Relaxed structures from a DFT study of an adatom of Al on free-standing monolayer GaS

They can include metastable forms and reference structures, such as a clean host or a free molecule. Learned potentials proposed many of the starting structures, and made any amorphous part.

A slab (AlGa72S72, net moment 1 μB), relaxed in HSE06:
145
Lattice="21.5908 0 0 -10.7954 18.6982 0 0 0 21" pbc="T T F"
S 7.24 2.025 7.155
S 10.806 2.066 7.247
S 8.985 5.187 7.238
S 5.374 5.258 7.154
S 7.192 8.325 7.247
S 0.027 2.088 7.318
S 3.651 2.108 7.253
S 14.397 2.07 7.264
S 17.998 2.073 7.282
S -1.806 5.188 7.286
S 1.789 5.178 7.303
S 12.59 5.188 7.254
S 16.188 5.188 7.275
S -3.607 8.303 7.283
S -0.011 8.3 7.285
S 3.581 8.32 7.266
S 10.788 8.31 7.255
S 14.387 8.307 7.27
S -5.409 11.423 7.283
S -1.812 11.42 7.285
S 1.785 11.423 7.275
S 5.387 11.43 7.265
S 8.991 11.433 7.264
S 12.587 11.426 7.275
S -7.206 14.541 7.287
S -3.613 14.539 7.285
S -0.01 14.533 7.275
S 3.589 14.538 7.272
S 7.191 14.542 7.273
S 10.794 14.55 7.282
S -1.8 17.64 7.267
S 1.797 17.649 7.265
S -8.974 17.677 7.317
S -5.417 17.659 7.304
S 5.394 17.655 7.273
S 8.985 17.653 7.261
Ga 7.203 0.01 8.319
Ga -1.797 3.115 8.347
Ga 8.972 3.097 8.29
Ga 12.587 3.109 8.321
Ga 16.185 3.11 8.337
Ga 5.526 3.191 8.262
Ga 3.61 6.233 8.318
Ga 7.168 6.221 8.29
Ga 10.779 6.223 8.31
Ga 14.379 6.226 8.331
Ga 17.981 6.226 8.348
Ga -1.808 9.342 8.349
Ga 1.79 9.348 8.343
Ga 5.393 9.347 8.323
Ga 8.986 9.347 8.321
Ga 12.581 9.34 8.331
Ga 16.181 9.342 8.343
Ga -3.609 12.462 8.349
Ga -0.009 12.46 8.346
Ga 3.589 12.46 8.337
Ga 7.188 12.459 8.333
Ga 10.786 12.462 8.337
Ga 14.383 12.459 8.348
Ga -8.997 15.585 8.347
Ga -1.805 15.575 8.343
Ga 1.789 15.576 8.337
Ga 5.387 15.576 8.336
Ga 8.986 15.58 8.338
Ga -0.004 18.695 8.324
Ga 3.589 18.694 8.333
Ga 7.19 18.691 8.338
Ga 10.782 18.691 8.314
Ga 3.625 0.074 8.363
Ga 1.877 3.103 8.363
Ga -0.008 6.225 8.354
Ga -5.408 15.579 8.355
Ga 5.377 3.103 10.714
Ga 8.95 3.104 10.75
Ga 7.163 6.198 10.749
Ga 7.189 0.023 10.784
Ga 10.783 0.003 10.786
Ga 3.605 0.06 10.829
Ga 1.854 3.093 10.829
Ga 12.571 3.109 10.783
Ga 16.161 3.111 10.798
Ga 19.718 3.132 10.809
Ga -0.011 6.22 10.812
Ga 3.615 6.214 10.783
Ga 10.774 6.22 10.77
Ga 14.371 6.225 10.792
Ga 17.972 6.231 10.81
Ga -1.808 9.341 10.81
Ga 1.793 9.339 10.803
Ga 5.394 9.337 10.785
Ga 8.978 9.333 10.783
Ga 12.577 9.334 10.793
Ga 16.178 9.341 10.805
Ga 7.182 12.45 10.794
Ga 10.774 12.44 10.798
Ga 14.381 12.449 10.81
Ga -3.61 12.462 10.811
Ga -0.009 12.46 10.807
Ga 3.587 12.455 10.798
Ga 12.572 15.511 10.809
Ga -5.414 15.58 10.813
Ga -1.811 15.582 10.803
Ga 1.785 15.577 10.798
Ga 5.379 15.571 10.797
Ga 8.973 15.565 10.801
Ga 3.577 18.693 10.794
Ga 7.17 18.686 10.801
Ga 10.734 18.662 10.761
S -0.039 2.054 11.836
S 7.175 2.085 11.845
S 10.775 2.079 11.839
S 5.393 5.169 11.844
S 8.972 5.18 11.816
S 12.572 5.187 11.848
S 7.187 8.292 11.838
S 10.778 8.294 11.848
S -9.036 17.638 11.837
S 14.369 2.072 11.861
S 17.954 2.065 11.877
S -1.819 5.19 11.888
S 1.801 5.183 11.861
S 16.171 5.187 11.865
S -3.613 8.305 11.875
S -0.008 8.299 11.875
S 3.595 8.297 11.852
S 14.377 8.301 11.863
S -5.409 11.417 11.875
S -1.81 11.421 11.874
S 1.79 11.418 11.869
S 5.386 11.414 11.859
S 8.979 11.408 11.861
S 12.578 11.411 11.866
S -7.21 14.529 11.888
S -3.612 14.542 11.875
S -0.012 14.539 11.87
S 3.584 14.534 11.864
S 7.179 14.53 11.864
S 10.765 14.516 11.877
S 8.97 17.644 11.878
S -5.407 17.668 11.862
S -1.812 17.663 11.852
S 1.783 17.655 11.86
S 5.377 17.65 11.864
S 3.369 1.946 12.171
Al 1.613 0.933 13.846

A slab (AlGa72S72, charge -1), relaxed in HSE06:
145
Lattice="21.5908 0 0 -10.7954 18.6982 0 0 0 21" pbc="T T F"
S 14.313 2.031 7.086
S 16.179 5.302 7.105
S 10.775 2.076 7.241
S 8.965 5.191 7.239
S 12.574 5.201 7.206
S 10.769 8.321 7.219
S 14.372 8.37 7.195
S -5.392 11.457 7.237
S 12.58 11.46 7.22
S 3.575 2.072 7.307
S 7.184 2.076 7.269
S 17.914 2.084 7.298
S 1.759 5.16 7.339
S 5.36 5.182 7.295
S -3.599 8.334 7.255
S -0.021 8.269 7.318
S 3.569 8.284 7.3
S 7.166 8.302 7.262
S -1.788 11.429 7.273
S 1.794 11.406 7.296
S 5.381 11.414 7.285
S 8.976 11.432 7.255
S 0.018 14.542 7.28
S 3.611 14.54 7.295
S 7.19 14.542 7.285
S -7.193 14.561 7.256
S -3.583 14.553 7.262
S 10.786 14.567 7.262
S 1.814 17.649 7.27
S -8.99 17.662 7.271
S -5.394 17.666 7.28
S -1.79 17.659 7.26
S -0.054 2.087 7.417
S -1.848 5.136 7.367
S 5.453 17.677 7.387
S 8.947 17.698 7.412
Ga 16.015 3.215 8.201
Ga 14.391 6.268 8.235
Ga 7.21 0.001 8.334
Ga 10.81 0.006 8.319
Ga 14.398 0.046 8.318
Ga 8.995 3.116 8.318
Ga 12.62 3.104 8.263
Ga 7.176 6.221 8.329
Ga 10.782 6.234 8.279
Ga 17.936 6.242 8.335
Ga -1.814 9.349 8.348
Ga 5.372 9.332 8.347
Ga 8.978 9.345 8.307
Ga -5.411 9.369 8.291
Ga 12.573 9.374 8.273
Ga -7.202 12.476 8.3
Ga -3.592 12.472 8.323
Ga 0.002 12.466 8.349
Ga 7.184 12.463 8.34
Ga 10.784 12.478 8.306
Ga -8.995 15.59 8.333
Ga -5.387 15.585 8.328
Ga -1.784 15.588 8.333
Ga 1.782 3.092 8.435
Ga 5.386 3.1 8.355
Ga -0.058 6.183 8.403
Ga 3.557 6.207 8.379
Ga 1.772 9.323 8.369
Ga 3.59 12.459 8.356
Ga 1.814 15.588 8.352
Ga 5.406 15.579 8.383
Ga 8.986 15.577 8.362
Ga -10.777 18.682 8.389
Ga -7.199 18.693 8.362
Ga 17.971 0.124 8.524
Ga 19.676 3.062 8.545
Ga 16.314 3.352 10.619
Ga 12.724 3.117 10.729
Ga 10.786 6.229 10.737
Ga 14.358 6.305 10.697
Ga 12.571 9.375 10.732
Ga 7.239 0 10.795
Ga 10.843 0.018 10.78
Ga 14.468 0.074 10.785
Ga 5.434 3.096 10.816
Ga 9.049 3.117 10.778
Ga 3.554 6.201 10.841
Ga 7.185 6.219 10.79
Ga 17.908 6.312 10.812
Ga 1.762 9.312 10.83
Ga 5.374 9.326 10.807
Ga 8.983 9.335 10.767
Ga -1.813 9.357 10.808
Ga 16.165 9.388 10.754
Ga 7.189 12.445 10.802
Ga 10.803 12.445 10.766
Ga -7.196 12.469 10.761
Ga -3.587 12.474 10.785
Ga 0.008 12.475 10.81
Ga 3.588 12.453 10.818
Ga 9.038 15.479 10.812
Ga -8.967 15.561 10.798
Ga -5.37 15.577 10.788
Ga -1.77 15.594 10.795
Ga 1.833 15.607 10.812
Ga 5.418 15.566 10.837
Ga -10.71 18.656 10.825
Ga -7.163 18.679 10.829
Ga 1.847 3.063 10.898
Ga 18.814 3.185 10.869
Ga -0.1 6.134 10.86
Ga 18.088 0.045 11.043
S 0.047 2.01 11.827
S 10.877 2.102 11.813
S 14.567 2.162 11.788
S 9.004 5.197 11.836
S 12.595 5.21 11.768
S 16.073 5.343 11.844
S 10.791 8.307 11.809
S 14.35 8.372 11.802
S 9.002 11.405 11.839
S 12.596 11.426 11.828
S -5.403 11.454 11.836
S -7.166 14.526 11.848
S 1.854 17.702 11.844
S 3.685 2.043 11.921
S 7.259 2.075 11.86
S -1.964 5.193 11.897
S 1.763 5.164 11.925
S 5.396 5.181 11.872
S -0.044 8.272 11.88
S 3.58 8.292 11.889
S 7.192 8.298 11.852
S -3.644 8.394 11.863
S -1.795 11.445 11.867
S 1.787 11.409 11.879
S 5.391 11.404 11.871
S -3.57 14.548 11.855
S 3.603 14.528 11.888
S 7.212 14.501 11.896
S 10.845 14.481 11.873
S 0.025 14.56 11.868
S 9.11 17.518 11.887
S -8.925 17.598 11.907
S -5.344 17.644 11.864
S 5.399 17.635 11.892
S -1.752 17.671 11.856
S 18.461 1.683 12.619
Al 20.488 1.078 13.914

A slab (AlGa72S72, charge +2, net moment 1 μB), relaxed in rev-vdW-DF2:
145
Lattice="21.6599 0 0 -10.83 18.7581 0 0 0 21" pbc="T T F"
S 0.021 2.097 7.519
S 18.028 2.097 7.52
S -1.805 5.256 7.536
S -8.985 17.693 7.534
S 5.375 17.693 7.534
S 9.025 17.691 7.517
S 3.627 2.088 7.598
S 7.224 2.087 7.603
S 10.826 2.087 7.604
S 14.423 2.088 7.598
S 1.816 5.224 7.598
S 5.422 5.215 7.604
S 9.025 5.213 7.607
S 12.628 5.215 7.605
S 16.234 5.223 7.598
S -3.614 8.348 7.595
S 0.004 8.348 7.595
S 3.614 8.339 7.604
S 7.222 8.336 7.607
S 10.829 8.336 7.606
S 14.436 8.339 7.604
S -5.415 11.463 7.602
S -1.805 11.466 7.6
S 1.805 11.463 7.603
S 5.415 11.459 7.603
S 9.025 11.455 7.603
S 12.635 11.459 7.603
S -7.212 14.58 7.594
S -3.607 14.588 7.6
S -0.003 14.588 7.6
S 3.602 14.58 7.594
S 7.214 14.573 7.597
S 10.836 14.573 7.596
S -5.403 17.714 7.594
S -1.805 17.717 7.602
S 1.793 17.714 7.595
Ga -1.805 3.159 8.517
Ga -10.802 18.742 8.514
Ga 7.192 18.742 8.514
Ga 1.82 3.135 8.626
Ga 16.229 3.135 8.627
Ga 9.025 15.614 8.623
Ga 7.229 0.003 8.696
Ga 10.821 0.003 8.696
Ga 5.44 3.14 8.697
Ga 9.025 3.134 8.7
Ga 12.61 3.14 8.697
Ga -3.615 6.275 8.669
Ga 0.005 6.275 8.669
Ga 3.634 6.268 8.697
Ga 7.229 6.258 8.702
Ga 10.821 6.258 8.702
Ga 14.416 6.268 8.697
Ga -1.805 9.39 8.69
Ga 1.812 9.386 8.696
Ga 5.421 9.375 8.7
Ga 9.025 9.369 8.702
Ga 12.629 9.376 8.7
Ga 16.238 9.386 8.696
Ga -3.609 12.506 8.695
Ga -0.001 12.506 8.695
Ga 3.608 12.496 8.696
Ga 7.219 12.476 8.696
Ga 10.831 12.477 8.696
Ga 14.443 12.496 8.695
Ga -9.008 15.616 8.667
Ga -5.405 15.627 8.689
Ga -1.805 15.631 8.695
Ga 1.795 15.626 8.69
Ga 5.398 15.616 8.667
Ga -7.198 18.752 8.668
Ga 3.588 18.752 8.668
Ga -1.805 3.238 10.963
Ga -10.732 18.701 10.96
Ga 7.122 18.701 10.96
Ga 3.637 0 11.13
Ga 14.413 -0.001 11.131
Ga 1.952 3.211 11.104
Ga 16.098 3.211 11.105
Ga -3.622 6.276 11.132
Ga 0.012 6.276 11.132
Ga 9.025 15.46 11.1
Ga -9.011 15.608 11.129
Ga 5.4 15.609 11.13
Ga 7.228 0.002 11.157
Ga 10.822 0.002 11.157
Ga 5.453 3.143 11.16
Ga 9.025 3.134 11.163
Ga 12.597 3.143 11.16
Ga 3.643 6.277 11.16
Ga 7.23 6.259 11.165
Ga 10.82 6.259 11.165
Ga 14.407 6.278 11.16
Ga -1.805 9.387 11.151
Ga 1.811 9.385 11.158
Ga 5.421 9.375 11.163
Ga 9.025 9.367 11.165
Ga 12.629 9.375 11.163
Ga 16.239 9.385 11.157
Ga -3.609 12.506 11.157
Ga -0.001 12.506 11.157
Ga 3.608 12.497 11.157
Ga 7.215 12.463 11.159
Ga 10.835 12.464 11.159
Ga 14.442 12.497 11.157
Ga -5.408 15.628 11.15
Ga -1.805 15.631 11.157
Ga 1.798 15.627 11.151
S -0.061 2.047 12.115
S 18.111 2.047 12.114
S 9.025 17.784 12.111
S 3.619 2.082 12.247
S 14.431 2.081 12.247
S -1.805 5.19 12.211
S 1.807 5.22 12.247
S 16.243 5.22 12.248
S -3.609 8.33 12.244
S -0.001 8.33 12.245
S -7.226 14.594 12.244
S 3.616 14.594 12.244
S 7.213 14.583 12.245
S 10.836 14.583 12.245
S -9.042 17.725 12.209
S -5.422 17.719 12.244
S 1.812 17.719 12.244
S 5.432 17.725 12.209
S 7.224 2.083 12.261
S 10.825 2.083 12.261
S 5.421 5.214 12.263
S 9.025 5.211 12.263
S 12.629 5.214 12.262
S 3.611 8.342 12.261
S 7.22 8.337 12.262
S 10.83 8.337 12.263
S 14.439 8.342 12.261
S -5.415 11.464 12.254
S -1.805 11.461 12.251
S 1.805 11.464 12.254
S 5.412 11.46 12.261
S 9.025 11.456 12.262
S 12.639 11.46 12.26
S -3.612 14.591 12.251
S 0.002 14.591 12.251
S -1.805 17.716 12.254
Al 19.855 1.035 13.483

A slab (AlGa72S72, charge +1), relaxed in rev-vdW-DF2:
145
Lattice="21.6599 0 0 -10.83 18.7581 0 0 0 21" pbc="T T F"
S 0 2.121 7.178
S 3.621 2.091 7.231
S 18.039 2.091 7.228
S -1.809 5.222 7.246
S 1.809 5.221 7.247
S -7.212 14.581 7.244
S 7.212 14.58 7.244
S 10.83 14.576 7.229
S -8.993 17.697 7.178
S -5.404 17.714 7.245
S 5.403 17.714 7.244
S 8.993 17.697 7.177
S 7.225 2.086 7.253
S 10.83 2.085 7.256
S 14.434 2.086 7.252
S 5.419 5.215 7.254
S 9.026 5.211 7.256
S 12.633 5.212 7.255
S 16.241 5.215 7.252
S -3.611 8.339 7.257
S 0 8.341 7.254
S 3.611 8.339 7.257
S 7.22 8.336 7.257
S 10.83 8.335 7.256
S 14.44 8.337 7.256
S -5.414 11.461 7.256
S -1.805 11.463 7.257
S 1.805 11.463 7.258
S 5.413 11.46 7.256
S 9.023 11.457 7.252
S 12.637 11.457 7.252
S -3.607 14.587 7.254
S 0 14.589 7.257
S 3.606 14.587 7.253
S -1.803 17.716 7.256
S 1.802 17.716 7.255
Ga 0 0 8.136
Ga 3.619 0.003 8.299
Ga 7.23 0.004 8.345
Ga 10.83 0.002 8.35
Ga 14.429 0.004 8.343
Ga 18.04 0.004 8.296
Ga 1.812 3.132 8.3
Ga 5.428 3.134 8.338
Ga 9.03 3.13 8.348
Ga 12.629 3.131 8.348
Ga 16.232 3.134 8.336
Ga 19.847 3.132 8.298
Ga 0 6.261 8.338
Ga 3.618 6.259 8.346
Ga 7.226 6.255 8.349
Ga 10.83 6.253 8.35
Ga 14.433 6.255 8.348
Ga 18.042 6.26 8.345
Ga -1.806 9.381 8.349
Ga 1.806 9.381 8.35
Ga 9.026 9.372 8.349
Ga 12.634 9.372 8.348
Ga -3.608 12.503 8.349
Ga 3.608 12.503 8.349
Ga 7.218 12.495 8.344
Ga 10.83 12.489 8.337
Ga 14.442 12.495 8.344
Ga -5.408 15.628 8.337
Ga -1.802 15.631 8.349
Ga 1.802 15.631 8.348
Ga 5.407 15.628 8.336
Ga 9.023 15.621 8.297
Ga 12.637 15.622 8.298
Ga 5.417 9.378 8.351
Ga 16.243 9.378 8.35
Ga 0 12.505 8.35
Ga 0.001 0.001 10.568
Ga 3.651 0.03 10.765
Ga 7.229 0.005 10.806
Ga 10.83 0.003 10.811
Ga 14.429 0.005 10.805
Ga 18.007 0.031 10.761
Ga 1.852 3.147 10.765
Ga 5.44 3.141 10.802
Ga 9.032 3.131 10.81
Ga 12.628 3.131 10.809
Ga 16.219 3.141 10.8
Ga 19.808 3.146 10.763
Ga 0 6.257 10.798
Ga 3.619 6.259 10.808
Ga 7.227 6.256 10.811
Ga 10.83 6.253 10.812
Ga 14.432 6.257 10.81
Ga 18.04 6.259 10.806
Ga -1.806 9.38 10.81
Ga 1.805 9.38 10.811
Ga 5.417 9.378 10.813
Ga 9.025 9.37 10.81
Ga 12.634 9.371 10.81
Ga 16.243 9.378 10.812
Ga -3.61 12.505 10.81
Ga 0 12.505 10.812
Ga 3.609 12.504 10.81
Ga 7.219 12.494 10.806
Ga 10.83 12.474 10.8
Ga 14.44 12.495 10.806
Ga -5.413 15.63 10.797
Ga -1.804 15.632 10.81
Ga 1.804 15.632 10.809
Ga 5.412 15.63 10.796
Ga 9.03 15.577 10.762
Ga 12.629 15.58 10.763
S -0.001 2.029 11.802
S -9.073 17.742 11.801
S 9.071 17.742 11.798
S 3.615 2.087 11.887
S 7.222 2.086 11.903
S 10.83 2.085 11.906
S 14.437 2.086 11.902
S 18.044 2.087 11.885
S -1.803 5.196 11.889
S 1.802 5.196 11.89
S 5.417 5.212 11.904
S 9.026 5.211 11.906
S 12.634 5.211 11.906
S 16.242 5.212 11.902
S -3.609 8.334 11.905
S 0 8.329 11.902
S 3.609 8.334 11.906
S 7.22 8.336 11.907
S 10.83 8.336 11.906
S 14.439 8.336 11.907
S -5.417 11.465 11.904
S -1.806 11.463 11.905
S 1.806 11.463 11.905
S 5.417 11.465 11.905
S 9.025 11.46 11.903
S 12.635 11.46 11.903
S -7.232 14.599 11.889
S -3.617 14.594 11.9
S 0 14.591 11.904
S 3.617 14.594 11.9
S 7.231 14.599 11.889
S 10.83 14.582 11.886
S -5.429 17.721 11.89
S -1.808 17.717 11.904
S 1.808 17.717 11.904
S 5.428 17.721 11.888
Al 10.812 18.746 13.823

A slab (AlGa72S72, net moment 1 μB), relaxed in rev-vdW-DF2:
145
Lattice="21.6599 0 0 -10.83 18.7581 0 0 0 21" pbc="T T F"
S 14.378 2.036 7.14
S 16.256 5.288 7.141
S 7.204 2.084 7.248
S 10.805 2.081 7.232
S 17.986 2.121 7.225
S 9.017 5.212 7.24
S 12.633 5.212 7.221
S 10.824 8.343 7.24
S -3.605 8.356 7.248
S 14.431 8.36 7.232
S -5.417 11.475 7.249
S 12.627 11.478 7.248
S -9.023 17.715 7.24
S -1.816 17.712 7.249
S 1.791 17.703 7.248
S -0.035 2.102 7.282
S 3.593 2.087 7.264
S -1.808 5.211 7.272
S 1.801 5.215 7.266
S 5.407 5.212 7.26
S -0.002 8.336 7.268
S 3.606 8.338 7.267
S 7.213 8.341 7.255
S -1.803 11.468 7.259
S 1.804 11.464 7.269
S 5.412 11.467 7.267
S 9.02 11.469 7.26
S -7.226 14.595 7.257
S -3.614 14.592 7.257
S -0.004 14.586 7.259
S 3.61 14.591 7.267
S 7.214 14.591 7.266
S 10.819 14.603 7.264
S -5.422 17.718 7.257
S 5.413 17.718 7.272
S 8.992 17.737 7.282
Ga 0 0 8.306
Ga 3.606 0.001 8.346
Ga 7.217 0.003 8.343
Ga 10.822 0.003 8.333
Ga 14.418 0.017 8.325
Ga 18.008 0.073 8.345
Ga 1.789 3.133 8.349
Ga 5.411 3.128 8.348
Ga 9.018 3.127 8.333
Ga 12.644 3.114 8.299
Ga 19.771 3.126 8.344
Ga 16.108 3.205 8.286
Ga 7.222 6.254 8.342
Ga 10.834 6.25 8.321
Ga 14.455 6.251 8.299
Ga 18.024 6.263 8.325
Ga 9.025 9.377 8.342
Ga 12.631 9.385 8.333
Ga 16.238 9.385 8.333
Ga -3.612 12.507 8.348
Ga 10.827 12.509 8.348
Ga 14.436 12.506 8.343
Ga -9.028 15.635 8.346
Ga -5.417 15.633 8.347
Ga -1.807 15.633 8.348
Ga 9.011 15.643 8.348
Ga -0.006 6.254 8.359
Ga 3.609 6.255 8.357
Ga -1.81 9.386 8.352
Ga 1.801 9.38 8.36
Ga 5.413 9.38 8.355
Ga -0.004 12.508 8.356
Ga 3.607 12.509 8.359
Ga 7.217 12.505 8.357
Ga 1.796 15.632 8.352
Ga 5.411 15.637 8.359
Ga 7.228 0.003 10.804
Ga 10.83 0.009 10.794
Ga 14.432 0.029 10.79
Ga 18.028 0.045 10.806
Ga 1.865 3.147 10.811
Ga 5.434 3.127 10.808
Ga 9.035 3.126 10.793
Ga 12.669 3.121 10.759
Ga 16.299 3.096 10.761
Ga 19.805 3.123 10.805
Ga -0.002 6.247 10.816
Ga 10.839 6.248 10.78
Ga 14.462 6.226 10.759
Ga 18.021 6.245 10.79
Ga 3.617 6.257 10.818
Ga 7.229 6.253 10.802
Ga -1.81 9.377 10.811
Ga 1.802 9.378 10.819
Ga 5.417 9.378 10.815
Ga 9.03 9.371 10.802
Ga 12.641 9.371 10.793
Ga 16.238 9.375 10.794
Ga -3.611 12.502 10.808
Ga -0.003 12.507 10.816
Ga 3.609 12.509 10.819
Ga 7.22 12.497 10.818
Ga 10.839 12.489 10.808
Ga 14.441 12.498 10.804
Ga -9.014 15.621 10.808
Ga -5.409 15.628 10.807
Ga -1.802 15.634 10.808
Ga 1.804 15.637 10.811
Ga 5.419 15.637 10.816
Ga 9.037 15.57 10.811
Ga -10.779 18.729 10.752
Ga -7.205 18.754 10.808
S 0.015 2.066 11.861
S 3.634 2.079 11.911
S 7.231 2.085 11.897
S 10.841 2.092 11.872
S 14.448 2.096 11.881
S -1.819 5.203 11.891
S 1.809 5.211 11.918
S 5.424 5.21 11.9
S 9.035 5.211 11.884
S 12.646 5.204 11.852
S 16.238 5.199 11.881
S -3.618 8.332 11.887
S -0.004 8.331 11.908
S 3.611 8.338 11.91
S 7.224 8.334 11.899
S 10.835 8.328 11.884
S 14.438 8.324 11.872
S -5.416 11.458 11.894
S -1.808 11.462 11.905
S 1.803 11.464 11.909
S 5.415 11.462 11.91
S 9.03 11.456 11.9
S 12.64 11.453 11.897
S -7.215 14.584 11.899
S -3.607 14.588 11.899
S 0 14.593 11.905
S 3.613 14.596 11.908
S 7.221 14.586 11.918
S 10.847 14.572 11.911
S -9.015 17.711 11.907
S -5.408 17.714 11.899
S -1.801 17.719 11.894
S 1.806 17.725 11.887
S 5.414 17.732 11.891
S 9.048 17.712 11.861
S 18.227 1.982 12.123
Al 20.065 0.924 13.86

A slab (AlGa72S72, charge -1), relaxed in rev-vdW-DF2:
145
Lattice="21.6599 0 0 -10.83 18.7581 0 0 0 21" pbc="T T F"
S 14.35 2.031 7.066
S 16.236 5.321 7.097
S 10.805 2.082 7.231
S 8.995 5.207 7.23
S 12.616 5.217 7.196
S 10.805 8.346 7.21
S -3.611 8.361 7.246
S 14.418 8.395 7.189
S -5.412 11.492 7.229
S 9.004 11.467 7.244
S 12.62 11.495 7.211
S -7.218 14.605 7.244
S 10.819 14.612 7.245
S -9.016 17.714 7.243
S -1.8 17.714 7.249
S 3.591 2.078 7.283
S 7.206 2.083 7.258
S 17.974 2.096 7.279
S -1.852 5.16 7.342
S 1.766 5.184 7.312
S 5.378 5.199 7.283
S -0.022 8.302 7.304
S 3.581 8.314 7.287
S 7.189 8.329 7.252
S 1.797 11.445 7.284
S -1.797 11.467 7.263
S 5.397 11.451 7.273
S -3.598 14.598 7.251
S 0.014 14.588 7.269
S 3.619 14.587 7.283
S 7.208 14.587 7.269
S -5.412 17.721 7.265
S 1.814 17.702 7.258
S -0.043 2.091 7.375
S 5.465 17.734 7.37
S 8.968 17.754 7.386
Ga 16.06 3.219 8.221
Ga 7.23 0 8.348
Ga 10.841 0.004 8.333
Ga 14.439 0.046 8.328
Ga 9.022 3.125 8.335
Ga 12.66 3.11 8.274
Ga 7.199 6.241 8.344
Ga 10.819 6.252 8.295
Ga 14.442 6.284 8.251
Ga 17.999 6.26 8.349
Ga -5.428 9.398 8.309
Ga 9.007 9.373 8.323
Ga 12.614 9.402 8.292
Ga -7.227 12.515 8.317
Ga -3.606 12.512 8.339
Ga 10.818 12.518 8.319
Ga -9.027 15.641 8.342
Ga -5.407 15.634 8.341
Ga -1.793 15.637 8.348
Ga 1.79 3.104 8.428
Ga 5.401 3.109 8.367
Ga -0.058 6.205 8.405
Ga 3.567 6.229 8.387
Ga -1.822 9.38 8.364
Ga 1.777 9.356 8.382
Ga 5.39 9.363 8.361
Ga -0.001 12.507 8.364
Ga 3.6 12.499 8.37
Ga 7.206 12.503 8.354
Ga 1.815 15.637 8.367
Ga 5.42 15.63 8.393
Ga 9.011 15.629 8.365
Ga -10.812 18.741 8.373
Ga -7.225 18.753 8.364
Ga 18.024 0.132 8.528
Ga 19.752 3.073 8.543
Ga 16.392 3.335 10.644
Ga 12.764 3.123 10.741
Ga 14.411 6.316 10.711
Ga 12.613 9.402 10.749
Ga 7.256 0.001 10.807
Ga 10.872 0.017 10.792
Ga 14.509 0.07 10.795
Ga 5.442 3.106 10.827
Ga 9.074 3.126 10.792
Ga 3.565 6.221 10.848
Ga 7.208 6.238 10.803
Ga 10.823 6.246 10.752
Ga 17.973 6.334 10.825
Ga 1.768 9.344 10.841
Ga -1.819 9.389 10.822
Ga 5.391 9.356 10.82
Ga 9.012 9.363 10.782
Ga 16.217 9.418 10.77
Ga -7.223 12.511 10.776
Ga -3.602 12.515 10.799
Ga 0.006 12.516 10.823
Ga 3.598 12.493 10.83
Ga 7.21 12.485 10.814
Ga 10.837 12.485 10.778
Ga 9.062 15.531 10.813
Ga -9.004 15.62 10.805
Ga -5.392 15.629 10.8
Ga -1.78 15.644 10.808
Ga 5.433 15.616 10.845
Ga 1.836 15.656 10.825
Ga -10.756 18.721 10.807
Ga -7.195 18.742 10.831
Ga 1.841 3.078 10.888
Ga 18.906 3.192 10.879
Ga -0.094 6.156 10.862
Ga 18.132 0.048 11.046
S -0.009 2.048 11.795
S 14.614 2.164 11.828
S 12.639 5.222 11.808
S 14.399 8.391 11.842
S 7.274 2.083 11.898
S 10.909 2.108 11.853
S -1.958 5.208 11.934
S 5.41 5.197 11.909
S 9.032 5.213 11.876
S 16.136 5.347 11.881
S -0.044 8.298 11.916
S 3.591 8.318 11.925
S 7.214 8.324 11.892
S 10.827 8.331 11.85
S -3.655 8.421 11.905
S 1.792 11.446 11.918
S 5.407 11.441 11.91
S 9.03 11.442 11.877
S -5.424 11.491 11.876
S -1.803 11.482 11.907
S 12.634 11.462 11.868
S 7.235 14.55 11.931
S 10.874 14.531 11.905
S -7.198 14.579 11.884
S -3.588 14.597 11.894
S 0.021 14.608 11.907
S 3.613 14.574 11.925
S 9.135 17.581 11.909
S -8.971 17.671 11.935
S -5.373 17.705 11.898
S -1.764 17.728 11.894
S 5.411 17.688 11.93
S 1.855 17.758 11.882
S 3.678 2.053 11.95
S 1.768 5.178 11.956
S 18.488 1.689 12.656
Al 20.552 1.06 13.934
